Relaxed point defects in ZnGa2GeN4 (P1)

Each is one defect in a periodic cell, named by the atoms that it adds and removes. Nearby atoms may have rearranged, and its site needn't be the most stable one. Unless it was free, the lattice is the bulk crystal's, which may come from another functional.

Ga in place of one N atom (Ga17Ge8N31Zn8, charge +4), loosely relaxed in r2SCAN:
64
Lattice="-6.3739 5.5014 -5.1832 -6.3754 5.5005 5.1842 6.3806 5.5084 5.1823" pbc="T T T"
Ga -8.013 7.352 -2.625
N -6.325 6.426 -2.316
N -3.053 6.369 -1.847
Zn -4.705 7.386 -1.678
Ga -1.592 3.658 -0.036
Ge -3.069 6.389 0.046
Ga -1.598 9.119 -0.028
Ga -7.933 9.17 -0.021
Zn -6.374 6.391 0.103
Ga -4.755 9.276 0.073
N -4.637 7.355 0.455
N -1.669 1.837 0.597
N -3.159 4.622 0.639
N -8.037 7.354 0.578
N -9.561 10.141 0.619
N -3.135 10.184 0.615
N 0.009 4.428 0.725
N -1.617 7.337 0.663
N -6.382 10.016 0.708
N 0.014 9.982 0.654
Ga 1.01 1.67 1.238
Ga -7.983 7.332 2.513
Zn -4.781 7.341 2.528
Ge 0.04 10.07 2.532
Ga -3.201 4.599 2.598
Ge 0.002 4.624 2.605
Ga -1.543 7.336 2.591
Zn 1.598 7.33 2.556
Ga -9.554 10.1 2.596
Ge -6.384 10.113 2.569
Ga -3.15 10.138 2.57
Ga -7.927 12.804 2.584
Zn -4.773 12.822 2.559
N -6.416 6.329 2.997
N -1.549 3.687 3.203
N 1.572 3.819 3.25
N -0.036 6.356 3.162
N -7.918 9.165 3.194
N -1.52 9.213 3.191
N -4.795 9.262 3.188
N 1.575 9.279 3.203
N -6.396 11.842 3.156
N -3.138 6.433 3.282
N 3.266 6.418 3.27
N -3.099 11.911 3.278
Zn -6.792 6.122 4.836
Ge -3.069 6.37 5.116
Ge 3.152 6.463 5.127
Ga 1.613 9.161 5.142
Ga -4.76 9.452 5.063
Zn -6.327 11.945 5.147
Ge -3.169 11.991 5.137
Ga -4.768 14.634 5.133
Zn 0.035 6.425 5.155
Ga -1.576 9.179 5.152
N 1.687 7.359 5.742
N -4.668 12.839 5.741
N -1.707 7.37 5.818
N 0.015 9.984 5.828
N -3.152 10.176 5.792
Ge 0.03 10.046 7.696
Ga -3.167 10.129 7.769
N -1.541 9.17 8.37
N 1.57 9.257 8.386

Ga in place of one N atom (Ga17Ge8N31Zn8, charge -2), loosely relaxed in r2SCAN:
64
Lattice="-6.3739 5.5014 -5.1832 -6.3754 5.5005 5.1842 6.3806 5.5084 5.1823" pbc="T T T"
Ga -3.209 4.518 -2.597
Ga -7.951 7.316 -2.633
Zn -4.724 7.349 -2.594
N -6.412 6.402 -2.028
N -3.151 6.265 -1.896
Ga -1.593 3.648 -0.026
Ge -3.138 6.446 -0.037
Zn -6.345 6.465 -0.037
Ga -7.974 9.147 0.001
Ga -4.735 9.184 -0.042
Ga -1.601 9.173 0.239
N -4.64 7.363 0.501
N -1.679 1.836 0.613
N -3.159 4.645 0.617
N -8.079 7.333 0.638
N -9.563 10.133 0.623
N -0.024 4.476 0.693
N -6.372 9.935 0.693
N -1.675 7.282 0.772
N 0.034 10.035 0.823
N -3.246 10.222 0.754
Ga 3.001 4.742 2.523
Zn -4.701 7.363 2.497
Zn 1.527 7.365 2.527
Ga -7.923 12.57 2.479
Ga -3.154 4.619 2.578
Ge -0.058 4.604 2.564
Ga -7.951 7.247 2.587
Ge -6.332 9.984 2.562
Zn -4.845 12.868 2.581
Ga -1.582 7.323 2.684
Ge 0.024 10.143 2.671
Ga -3.203 10.165 2.69
N -6.313 6.471 3.124
N -6.363 11.691 3.14
N -1.572 3.665 3.213
N 1.444 3.787 3.214
N -0.042 6.334 3.158
N -7.922 9.123 3.196
N -4.777 9.217 3.242
N 1.549 9.239 3.245
N -3.138 6.392 3.291
N 3.168 6.542 3.306
N -1.552 9.21 3.285
N -3.132 11.985 3.277
Zn -6.355 6.382 5.138
Ge -3.211 6.423 5.146
Zn -6.405 11.923 5.132
Ge -3.22 12.003 5.128
Zn 0.057 6.367 5.153
Ge 3.169 6.461 5.178
Ga -4.806 9.136 5.17
Ga 1.616 9.16 5.17
Ga -4.825 14.692 5.152
Ga -1.587 9.178 5.34
N -1.659 7.255 5.698
N -3.265 10.219 5.703
N -4.731 12.871 5.712
N -4.682 7.333 5.765
N 1.672 7.357 5.765
N 0.075 10.074 5.802
Ge 0.116 10.198 7.723
Ga -1.631 9.117 8.411
N 1.664 9.304 8.401

Ga in place of one N atom (Ga17Ge8N31Zn8, charge +3, atomic moments summing to 0.7 μB), loosely relaxed in r2SCAN:
64
Lattice="-6.3739 5.5014 -5.1832 -6.3754 5.5005 5.1842 6.3806 5.5084 5.1823" pbc="T T T"
Ga -7.974 7.347 -2.653
N -6.283 6.431 -2.396
N -3.059 6.371 -1.852
Zn -4.725 7.398 -1.686
Zn -0.415 0.65 -0.304
Ga -1.594 3.675 -0.026
Ge -3.073 6.393 0.043
Ga -7.913 9.137 -0.024
Ga -1.605 9.129 -0.029
Zn -6.358 6.374 0.133
Ga -4.752 9.285 0.074
N -4.641 7.359 0.453
N -1.701 1.85 0.583
N -3.181 4.626 0.638
N -8.022 7.32 0.583
N 0.019 9.968 0.638
N -9.508 10.061 0.613
N -3.137 10.196 0.623
N -0.059 4.569 0.708
N -1.637 7.358 0.668
N -6.378 10.005 0.718
Ga 1.186 1.673 1.172
Ga -7.974 7.33 2.522
Zn -4.768 7.347 2.55
Zn 1.593 7.33 2.545
Ge 0.048 10.075 2.514
Ga -3.191 4.602 2.601
Ge -0.005 4.643 2.586
Ga -1.553 7.334 2.603
Ga -9.547 10.091 2.584
Ge -6.376 10.115 2.58
Ga -3.157 10.14 2.589
Ga -7.932 12.805 2.563
Zn -4.761 12.821 2.557
N -6.408 6.329 3.025
N -6.397 11.855 3.144
N -1.535 3.677 3.197
N -0.036 6.369 3.171
N -7.912 9.165 3.201
N -1.514 9.222 3.193
N -4.797 9.27 3.213
N 1.576 9.279 3.201
N 1.567 3.84 3.258
N -3.131 6.421 3.289
N 3.263 6.422 3.266
N -3.074 11.921 3.274
Ge 3.138 6.475 5.125
Ga 1.601 9.156 5.142
Ga -4.833 9.375 5.132
Zn -6.337 11.97 5.139
Ge -3.169 11.971 5.135
Ga -4.747 14.629 5.132
Ge -3.132 6.331 5.154
Zn 0.006 6.42 5.164
Ga -1.599 9.162 5.158
N 1.667 7.355 5.738
N -4.662 12.837 5.733
N -1.717 7.35 5.806
N 0.001 9.97 5.84
N -3.177 10.166 5.786
Ge 0.029 10.048 7.712
Ga -3.174 10.134 7.759
N -1.549 9.172 8.369
N 1.575 9.255 8.385

Ga in place of one N atom (Ga17Ge8N31Zn8, charge +1, atomic moments summing to 0.7 μB), loosely relaxed in r2SCAN:
64
Lattice="-6.3739 5.5014 -5.1832 -6.3754 5.5005 5.1842 6.3806 5.5084 5.1823" pbc="T T T"
Ga -7.945 7.337 -2.683
N -6.276 6.423 -2.363
N -3.035 6.351 -1.827
Zn -4.679 7.439 -1.82
Ga -1.587 3.673 -0.007
Ga -7.892 9.108 -0.029
Ga -1.618 9.139 -0.026
Zn -6.342 6.36 0.062
Ge -3.094 6.394 0.05
Ga -4.756 9.271 0.088
N -4.654 7.353 0.457
N -1.748 1.851 0.575
N -3.199 4.621 0.647
N -8 7.299 0.577
N -0.008 9.92 0.642
N -9.462 9.992 0.613
N -3.146 10.199 0.635
N -0.105 4.657 0.705
N -1.671 7.374 0.68
N -6.377 9.996 0.735
Ga -7.969 7.321 2.52
Zn 1.588 7.335 2.533
Ge 0.044 10.086 2.503
Ga -7.938 12.799 2.543
Zn -4.756 12.825 2.547
Ga -3.189 4.604 2.613
Ge -0.007 4.657 2.572
Zn -4.772 7.34 2.592
Ga -1.574 7.335 2.616
Ga -9.543 10.085 2.576
Ge -6.369 10.115 2.598
Ga -3.168 10.144 2.607
N -6.429 6.314 3.006
N -6.394 11.865 3.139
N -1.526 3.669 3.19
N -0.04 6.385 3.166
N -7.909 9.159 3.213
N -1.522 9.227 3.203
N -4.8 9.281 3.235
N 1.574 9.279 3.199
N 1.559 3.9 3.313
N -3.126 6.407 3.309
N 3.256 6.431 3.259
N -3.066 11.936 3.267
Zn -6.682 6.218 4.922
Ge 3.133 6.474 5.123
Ga 1.594 9.146 5.141
Zn -6.355 12.003 5.137
Ge -3.162 11.972 5.131
Ga -4.747 14.644 5.143
Ge -3.174 6.299 5.215
Zn -0.003 6.407 5.158
Ga -1.619 9.142 5.17
Ga -4.873 9.319 5.212
N 1.652 7.344 5.727
N -4.657 12.844 5.722
N -1.683 7.325 5.793
N -0.006 9.958 5.836
N -3.172 10.195 5.786
Ga -5.066 7.194 6.216
Ge 0.015 10.05 7.708
Ga -3.19 10.14 7.75
N -1.563 9.166 8.366
N 1.566 9.256 8.387

Ga in place of one N atom (Ga17Ge8N31Zn8, charge -1, atomic moments summing to 0.8 μB), loosely relaxed in r2SCAN:
64
Lattice="-6.3739 5.5014 -5.1832 -6.3754 5.5005 5.1842 6.3806 5.5084 5.1823" pbc="T T T"
Ga -3.208 4.534 -2.598
Ga -7.952 7.312 -2.634
Zn -4.76 7.345 -2.596
N -6.42 6.388 -2.023
N -3.158 6.302 -1.891
Ga -1.592 3.649 -0.021
Zn -6.344 6.466 -0.036
Ge -3.148 6.451 -0.019
Ga -7.973 9.154 0.001
Ga -4.749 9.184 -0.024
Ga -1.596 9.163 0.284
N -4.647 7.365 0.517
N -1.678 1.833 0.609
N -3.158 4.651 0.618
N -8.073 7.339 0.637
N -9.557 10.15 0.625
N -0.024 4.484 0.695
N -6.379 9.958 0.701
N -1.672 7.276 0.767
N 0.044 10.029 0.824
N -3.242 10.21 0.754
Ga -7.977 12.548 2.435
Ga 2.942 4.688 2.478
Zn 1.556 7.344 2.538
Zn -4.721 7.366 2.511
Ga -3.146 4.626 2.58
Ge -0.068 4.604 2.566
Ga -7.943 7.253 2.58
Ge -6.352 10.026 2.566
Zn -4.817 12.865 2.567
Ga -1.574 7.318 2.678
Ge 0.036 10.135 2.668
Ga -3.208 10.16 2.689
N -6.327 6.434 3.128
N -6.399 11.764 3.139
N -1.573 3.663 3.214
N 1.428 3.773 3.226
N -0.034 6.336 3.16
N -7.927 9.134 3.198
N -4.808 9.242 3.24
N 1.57 9.231 3.241
N -3.136 6.405 3.291
N 3.209 6.455 3.296
N -1.548 9.205 3.269
N -3.131 11.974 3.279
Zn -6.356 6.377 5.145
Ge -3.219 6.435 5.142
Zn 0.058 6.376 5.148
Zn -6.394 11.927 5.15
Ge -3.21 12.005 5.129
Ge 3.18 6.444 5.178
Ga -4.817 9.138 5.164
Ga 1.631 9.156 5.166
Ga -4.81 14.689 5.163
Ga -1.574 9.198 5.293
N -1.664 7.288 5.708
N -3.253 10.209 5.699
N -4.718 12.867 5.721
N -4.687 7.34 5.764
N 1.683 7.35 5.75
N 0.083 10.066 5.794
Ge 0.159 10.175 7.701
Ga -1.631 9.155 8.448
N 1.68 9.292 8.405

Ga in place of one Zn atom (Ga17Ge8N32Zn7, charge +1), relaxed in r2SCAN:
64
Lattice="-6.3739 5.5014 -5.1832 -6.3754 5.5005 5.1842 6.3806 5.5084 5.1823" pbc="T T T"
Ga -3.195 4.601 -2.587
Ga -7.972 7.314 -2.615
Ga -4.791 7.325 -2.608
N -6.376 6.373 -2.057
N -3.183 6.443 -1.91
Ga -1.597 3.661 0.008
Zn -6.373 6.405 -0.004
Ge -3.194 6.459 -0.004
Ga -7.966 9.161 0.012
Ga -4.781 9.162 0.014
Ga -1.588 9.168 0.01
N -4.7 7.341 0.549
N -1.685 1.839 0.63
N -3.183 4.668 0.623
N -8.06 7.34 0.632
N -1.684 7.345 0.633
N -9.559 10.162 0.628
N -3.183 10.163 0.623
N -0.005 4.478 0.709
N -6.376 9.986 0.71
N 0.004 9.995 0.707
Ga -3.205 4.623 2.605
Ge -0.012 4.595 2.575
Ga 3.191 4.617 2.596
Ga -7.966 7.299 2.578
Zn -4.8 7.329 2.563
Ga -1.574 7.307 2.582
Zn 1.586 7.33 2.566
Ge -6.373 10.095 2.584
Ga -3.195 10.118 2.6
Ge 0.018 10.094 2.573
Ga -7.943 12.815 2.57
Zn -4.789 12.829 2.573
N -1.562 3.671 3.218
N 1.553 3.695 3.211
N -6.426 6.343 3.156
N -0.04 6.33 3.156
N -7.94 9.174 3.216
N -1.54 9.188 3.215
N -4.818 9.259 3.238
N 1.564 9.273 3.234
N -6.433 11.838 3.157
N -3.138 6.424 3.306
N 3.237 6.401 3.295
N -3.115 11.909 3.295
Zn -6.374 6.401 5.155
Ge -3.18 6.448 5.17
Zn 0.018 6.411 5.167
Ge 3.181 6.459 5.165
Ga -4.784 9.171 5.178
Ga -1.586 9.172 5.193
Ga 1.594 9.162 5.184
Zn -6.36 11.91 5.166
Ge -3.19 11.961 5.165
Ga -4.78 14.659 5.172
N 1.684 7.347 5.747
N -4.692 12.846 5.743
N -4.69 7.341 5.813
N -1.683 7.35 5.816
N -3.183 10.162 5.81
N 0 9.997 5.891
Ge 0.009 10.105 7.766
N -1.554 9.172 8.401
N 1.56 9.268 8.411

Ge in place of one N atom (Ga16Ge9N31Zn8, charge +1, atomic moments summing to 1.4 μB), loosely relaxed in r2SCAN:
64
Lattice="-6.3739 5.5014 -5.1832 -6.3754 5.5005 5.1842 6.3806 5.5084 5.1823" pbc="T T T"
Ga -7.938 7.319 -2.614
Zn -4.794 7.358 -2.083
N -6.45 6.315 -1.982
N -3.076 6.391 -1.835
Zn -0.309 0.711 -0.165
Ga -1.563 3.69 0.01
Ge -3.131 6.434 0.04
Ga -7.875 9.124 -0.007
Ga -1.596 9.155 -0.004
Zn -6.346 6.37 0.053
Ga -4.74 9.215 0.069
N -4.657 7.353 0.545
N -1.715 1.867 0.635
N -3.173 4.641 0.634
N -7.997 7.337 0.639
N -9.448 10.045 0.631
N -3.138 10.201 0.636
N -0.063 4.649 0.723
N -1.661 7.377 0.654
N -6.348 10.015 0.716
N 0.009 9.952 0.714
Ga -3.165 4.582 2.59
Ge 0.023 4.648 2.594
Ga 3.203 4.647 2.603
Ga -7.944 7.334 2.566
Zn -4.744 7.344 2.608
Ga -1.533 7.327 2.579
Zn 1.619 7.349 2.558
Ga -9.535 10.111 2.602
Ge -6.365 10.136 2.574
Ge 0.028 10.09 2.589
Ga -3.148 10.158 2.6
Ga -7.943 12.817 2.574
Zn -4.768 12.846 2.583
N -6.406 6.332 3.097
N -1.507 3.67 3.208
N -3.065 6.382 3.249
N -0.007 6.382 3.173
N -7.892 9.181 3.229
N -1.537 9.187 3.221
N -4.79 9.318 3.198
N 1.589 9.283 3.223
N -6.404 11.872 3.153
N 1.58 3.844 3.298
N 3.276 6.439 3.298
N -3.102 11.945 3.296
Ge -3.022 6.3 5.117
Ga -4.817 9.485 5.124
Zn -6.347 12.018 5.149
Zn 0.056 6.425 5.161
Ge 3.159 6.483 5.159
Ga -1.588 9.167 5.188
Ga 1.612 9.167 5.166
Ge -3.137 12.014 5.161
Ga -4.733 14.676 5.181
N -4.649 12.867 5.746
N -1.626 7.344 5.814
N 1.687 7.367 5.763
N -3.139 10.232 5.814
Ge -4.872 7.333 5.943
N 0.015 9.967 5.885
Ge 0.036 10.076 7.744
N -1.541 9.184 8.393
N 1.585 9.278 8.425

Ge in place of one N atom (Ga16Ge9N31Zn8, charge +3), loosely relaxed in r2SCAN:
64
Lattice="-6.3739 5.5014 -5.1832 -6.3754 5.5005 5.1842 6.3806 5.5084 5.1823" pbc="T T T"
Ga -7.95 7.358 -2.688
N -6.211 6.462 -2.596
N -3.065 6.37 -1.853
Zn -4.75 7.4 -1.693
Zn -0.439 0.624 -0.29
Ga -1.594 3.695 -0.021
Ge -3.078 6.39 0.039
Ga -7.894 9.111 -0.028
Ga -1.627 9.115 -0.03
Ga -4.754 9.298 0.073
Zn -6.333 6.375 0.32
N -4.642 7.366 0.444
N -1.718 1.86 0.556
N -3.198 4.627 0.637
N -8.012 7.307 0.602
N 0.01 9.924 0.609
N -9.475 10.007 0.612
N -3.14 10.204 0.629
N -0.097 4.638 0.708
N -1.661 7.363 0.681
N -6.377 10.005 0.723
Ge 1.262 1.68 1.073
Ga -7.983 7.339 2.547
Zn 1.587 7.329 2.538
Ge 0.062 10.07 2.476
Ga -3.186 4.599 2.599
Ge -0.009 4.659 2.577
Ga -1.56 7.338 2.615
Zn -4.757 7.358 2.593
Ga -9.542 10.088 2.578
Ge -6.373 10.121 2.584
Ga -3.157 10.146 2.597
Ga -7.938 12.802 2.557
Zn -4.746 12.818 2.559
N -6.406 6.32 3.031
N -6.394 11.866 3.136
N -1.525 3.672 3.191
N -0.038 6.381 3.182
N -7.908 9.172 3.208
N -1.503 9.242 3.192
N -4.799 9.282 3.236
N 1.575 9.284 3.198
N 1.563 3.857 3.268
N -3.131 6.411 3.302
N 3.257 6.422 3.264
N -3.037 11.931 3.271
Ge 3.123 6.479 5.121
Ga 1.592 9.156 5.14
Zn -6.35 11.997 5.134
Ge -3.156 11.965 5.135
Ga -4.732 14.612 5.13
Ge -3.142 6.269 5.175
Zn -0.007 6.42 5.171
Ga -1.613 9.158 5.159
Ga -4.878 9.393 5.175
N 1.656 7.357 5.74
N -4.653 12.826 5.729
N -1.742 7.343 5.804
N -3.186 10.168 5.785
N -0.009 9.95 5.859
Ge 0.028 10.023 7.733
Ga -3.18 10.135 7.755
N -1.56 9.167 8.372
N 1.585 9.248 8.387

Ge in place of one N atom (Ga16Ge9N31Zn8, charge +5), loosely relaxed in r2SCAN:
64
Lattice="-6.3739 5.5014 -5.1832 -6.3754 5.5005 5.1842 6.3806 5.5084 5.1823" pbc="T T T"
Ga -8.036 7.316 -2.519
N -6.242 6.436 -2.076
Ge -4.391 7.118 -1.722
Ga -1.58 3.662 0.011
Ga -1.561 9.121 0.01
Ga -7.924 9.158 0.033
Ga -4.738 9.244 0.085
Zn -6.416 6.367 0.163
N -4.596 7.285 0.19
N -8.051 7.357 0.636
N -3.119 10.144 0.627
N -9.538 10.166 0.583
N -1.604 1.825 0.68
N -3.15 4.59 0.708
N -1.575 7.341 0.732
N -6.356 9.985 0.721
N 0.021 9.967 0.713
N 0.069 4.329 0.781
Ge -3.125 6.424 0.853
Zn 0.525 2.193 1.53
Ga -9.549 10.015 2.522
Ga -7.875 12.858 2.485
Ge 0.033 4.593 2.647
Ga -7.995 7.299 2.565
Zn 1.673 7.328 2.587
Ge -6.372 10.102 2.573
Ga -3.123 10.124 2.575
Ge 0.075 10.117 2.564
Zn -4.801 12.792 2.61
Ga -3.176 4.45 2.69
Ga -1.357 7.367 2.683
N -6.454 6.297 3.012
Zn -4.854 7.369 3.02
N -3.045 6.389 3.081
N 0.094 6.308 3.228
N -7.933 9.19 3.228
N -1.473 9.234 3.234
N -4.78 9.334 3.156
N 1.616 9.313 3.249
N -6.504 11.82 3.204
N 1.62 3.622 3.251
N -1.507 3.653 3.268
N 3.274 6.383 3.333
N -3.121 11.886 3.331
Zn -6.484 6.182 4.951
Ge -3.135 6.423 5.082
Ga -4.65 9.3 5.074
Zn 0.099 6.408 5.219
Ge 3.229 6.445 5.193
Ga 1.637 9.134 5.195
Ga -1.553 9.191 5.188
Zn -6.329 11.874 5.2
Ge -3.172 11.965 5.201
Ga -4.779 14.616 5.194
N -4.682 7.355 5.272
N -1.668 7.335 5.756
N 1.75 7.338 5.798
N -3.118 10.177 5.836
N -4.683 12.814 5.778
N 0.048 9.958 5.872
Ge 0.036 10.036 7.731
Ga -3.15 10.107 7.797
N -1.542 9.136 8.402
N 1.556 9.224 8.45

Ge in place of one N atom (Ga16Ge9N31Zn8, charge -1), loosely relaxed in r2SCAN:
64
Lattice="-6.3739 5.5014 -5.1832 -6.3754 5.5005 5.1842 6.3806 5.5084 5.1823" pbc="T T T"
Ga -3.21 4.531 -2.594
Ga -7.953 7.312 -2.631
Zn -4.743 7.343 -2.6
N -6.415 6.392 -2.028
N -3.153 6.288 -1.894
Ga -1.592 3.649 -0.02
Ge -3.152 6.441 -0.029
Zn -6.349 6.463 -0.04
Ga -7.973 9.15 0.004
Ga -4.753 9.179 -0.031
Ga -1.604 9.17 0.283
N -4.648 7.359 0.513
N -1.68 1.834 0.614
N -3.163 4.644 0.621
N -8.074 7.335 0.637
N -9.561 10.141 0.625
N -0.02 4.476 0.697
N -6.376 9.947 0.699
N -3.238 10.211 0.735
N -1.676 7.286 0.751
N 0.033 10.031 0.806
Ga 2.976 4.758 2.514
Zn -4.709 7.365 2.512
Zn 1.533 7.365 2.533
Ga -7.935 12.549 2.471
Ga -3.153 4.615 2.584
Ge -0.054 4.597 2.568
Ga -7.953 7.268 2.581
Ge -6.337 10.002 2.568
Zn -4.827 12.858 2.575
Ga -1.578 7.308 2.669
Ge 0.028 10.14 2.658
Ga -3.208 10.16 2.679
N -6.331 6.456 3.128
N -6.37 11.718 3.142
N -1.569 3.661 3.215
N 1.462 3.782 3.218
N -0.038 6.33 3.157
N -7.924 9.134 3.2
N -4.785 9.227 3.243
N 1.551 9.243 3.243
N -3.136 6.392 3.292
N 3.183 6.522 3.302
N -1.551 9.203 3.26
N -3.131 11.972 3.28
Zn -6.356 6.39 5.146
Ge -3.212 6.429 5.146
Zn -6.394 11.914 5.141
Ge -3.212 12 5.131
Zn 0.052 6.373 5.15
Ge 3.171 6.463 5.176
Ga -4.804 9.138 5.171
Ga 1.618 9.157 5.168
Ga -4.81 14.687 5.162
Ga -1.585 9.178 5.282
N -1.665 7.276 5.716
N -3.245 10.21 5.723
N -4.724 12.866 5.715
N -4.684 7.335 5.762
N 1.673 7.354 5.76
N 0.062 10.06 5.809
Ge 0.152 10.216 7.702
Ge -1.628 9.122 8.427
N 1.65 9.298 8.402

Ge in place of one N atom (Ga16Ge9N31Zn8, charge +2, atomic moments summing to 0.7 μB), loosely relaxed in r2SCAN:
64
Lattice="-6.3739 5.5014 -5.1832 -6.3754 5.5005 5.1842 6.3806 5.5084 5.1823" pbc="T T T"
Ga -7.943 7.351 -2.702
N -6.209 6.465 -2.58
N -3.047 6.359 -1.831
Zn -4.716 7.421 -1.768
Zn -0.369 0.672 -0.285
Ga -1.596 3.681 -0.013
Ge -3.089 6.391 0.047
Ga -7.897 9.112 -0.026
Ga -1.631 9.122 -0.028
Ga -4.759 9.285 0.079
Zn -6.326 6.378 0.285
N -4.643 7.365 0.459
N -1.751 1.856 0.556
N -3.201 4.624 0.646
N -8.012 7.309 0.594
N -0.008 9.902 0.614
N -9.477 10.007 0.618
N -3.148 10.2 0.632
N -0.097 4.633 0.713
N -1.668 7.362 0.684
N -6.381 9.999 0.734
Ga -7.988 7.329 2.542
Zn 1.584 7.334 2.536
Ge 0.057 10.083 2.469
Ga -3.19 4.601 2.607
Ge -0.009 4.66 2.584
Zn -4.765 7.349 2.605
Ga -1.566 7.342 2.615
Ga -9.542 10.089 2.586
Ge -6.371 10.117 2.595
Ga -3.161 10.146 2.598
Ga -7.938 12.796 2.559
Zn -4.746 12.819 2.554
N -6.427 6.311 2.993
N -6.389 11.864 3.144
N -1.528 3.671 3.194
N -0.043 6.386 3.176
N -7.908 9.165 3.213
N -1.507 9.244 3.196
N -4.797 9.282 3.243
N 1.571 9.286 3.197
N 1.558 3.884 3.299
N -3.127 6.411 3.316
N 3.246 6.426 3.262
N -3.038 11.932 3.269
Ge 3.121 6.476 5.122
Ga 1.591 9.149 5.14
Zn -6.355 11.995 5.143
Ge -3.154 11.967 5.133
Ga -4.746 14.621 5.135
Ge -3.132 6.284 5.198
Zn -0.004 6.413 5.167
Ga -1.61 9.153 5.163
Ga -4.868 9.371 5.194
N 1.647 7.349 5.735
N -4.652 12.829 5.724
N -1.704 7.336 5.804
N -3.177 10.179 5.787
N -0.007 9.95 5.851
Ge -5.087 7.184 6.179
Ge 0.016 10.027 7.725
Ga -3.189 10.136 7.758
N -1.568 9.161 8.37
N 1.575 9.251 8.389

Ge in place of one N atom (Ga16Ge9N31Zn8, charge +4, atomic moments summing to 0.7 μB), loosely relaxed in r2SCAN:
64
Lattice="-6.3739 5.5014 -5.1832 -6.3754 5.5005 5.1842 6.3806 5.5084 5.1823" pbc="T T T"
Ga -7.981 7.362 -2.671
N -6.248 6.453 -2.532
N -3.069 6.373 -1.853
Zn -4.76 7.379 -1.652
Zn -0.439 0.624 -0.311
Ga -1.601 3.679 -0.035
Ge -3.072 6.387 0.041
Ga -7.909 9.135 -0.027
Ga -1.617 9.114 -0.034
Ga -4.754 9.291 0.072
Zn -6.344 6.387 0.321
N -4.636 7.364 0.456
N -1.707 1.853 0.566
N -3.183 4.625 0.635
N -8.025 7.332 0.601
N 0.013 9.944 0.618
N -9.516 10.065 0.616
N -3.138 10.194 0.619
N -0.057 4.556 0.711
N -1.638 7.347 0.67
N -6.38 10.01 0.712
Ge 1.16 1.68 1.155
Ga -7.992 7.337 2.543
Zn 1.591 7.328 2.543
Ge 0.057 10.061 2.488
Ga -3.194 4.596 2.593
Ge -0.007 4.644 2.593
Ga -1.548 7.34 2.601
Zn -4.767 7.353 2.581
Ga -9.549 10.093 2.59
Ge -6.38 10.117 2.572
Ga -3.149 10.144 2.58
Ga -7.935 12.801 2.576
Zn -4.755 12.817 2.56
N -6.411 6.322 3.019
N -6.394 11.853 3.145
N -1.536 3.679 3.196
N -0.039 6.369 3.176
N -7.913 9.171 3.199
N -1.506 9.232 3.187
N -4.795 9.275 3.214
N 1.574 9.281 3.199
N 1.564 3.831 3.251
N -3.131 6.421 3.294
N 3.253 6.414 3.265
N -3.055 11.921 3.273
Ge -3.078 6.305 5.141
Ge 3.128 6.47 5.12
Ga 1.599 9.159 5.141
Ga -4.824 9.462 5.111
Zn -6.339 11.975 5.139
Ge -3.155 11.978 5.134
Ga -4.748 14.615 5.125
Zn 0.014 6.422 5.164
Ga -1.592 9.171 5.15
N 1.666 7.358 5.743
N -4.657 12.826 5.731
N -1.723 7.359 5.815
N -3.168 10.169 5.785
N 0.001 9.962 5.853
Ge 0.028 10.024 7.726
Ga -3.174 10.127 7.759
N -1.555 9.165 8.371
N 1.581 9.249 8.385

Ge in place of one Zn atom (Ga16Ge9N32Zn7, charge +2), relaxed in r2SCAN:
64
Lattice="-6.3739 5.5014 -5.1832 -6.3754 5.5005 5.1842 6.3806 5.5084 5.1823" pbc="T T T"
Ga -3.198 4.58 -2.595
Ga -7.986 7.33 -2.626
Ge -4.785 7.326 -2.613
N -6.33 6.405 -2.081
N -3.227 6.472 -1.927
Ga -1.603 3.661 0.003
Zn -6.377 6.406 0.014
Ge -3.199 6.461 0.017
Ga -7.964 9.158 0.014
Ga -4.78 9.159 0.037
Ga -1.587 9.169 0.01
N -4.706 7.339 0.55
N -1.686 1.838 0.626
N -3.183 4.672 0.62
N -8.059 7.337 0.63
N -1.686 7.344 0.633
N -9.559 10.16 0.629
N -3.186 10.159 0.619
N -0.01 4.473 0.708
N -6.375 9.986 0.709
N 0.007 10 0.703
Ga -3.213 4.63 2.607
Ge -0.034 4.592 2.565
Ga -7.973 7.297 2.577
Zn -4.804 7.332 2.567
Ga -1.568 7.308 2.586
Zn 1.587 7.325 2.562
Ge -6.375 10.093 2.585
Ga -3.194 10.116 2.598
Ge 0.03 10.078 2.561
Ga -7.927 12.829 2.56
Zn -4.789 12.825 2.577
N 1.551 3.638 3.193
N -1.569 3.673 3.219
N -6.427 6.348 3.159
N -0.033 6.317 3.159
N -7.947 9.179 3.214
N -1.528 9.2 3.212
N -4.818 9.256 3.246
N 1.565 9.273 3.238
N -6.445 11.833 3.162
N -3.143 6.436 3.317
N 3.23 6.39 3.296
N -3.1 11.904 3.295
Zn -6.391 6.395 5.146
Ge -3.158 6.437 5.175
Zn 0.024 6.411 5.17
Ge 3.176 6.456 5.166
Ga -4.785 9.193 5.179
Ga -1.582 9.179 5.189
Ga 1.593 9.16 5.191
Zn -6.36 11.911 5.168
Ge -3.19 11.962 5.165
Ga -4.78 14.655 5.164
N -4.693 12.845 5.74
N 1.684 7.347 5.753
N -1.681 7.355 5.813
N -3.183 10.16 5.809
N -4.685 7.341 5.866
N 0 10.005 5.888
Ga -3.164 10.118 7.773
Ge 0.013 10.109 7.765
N -1.549 9.173 8.402
N 1.559 9.268 8.407
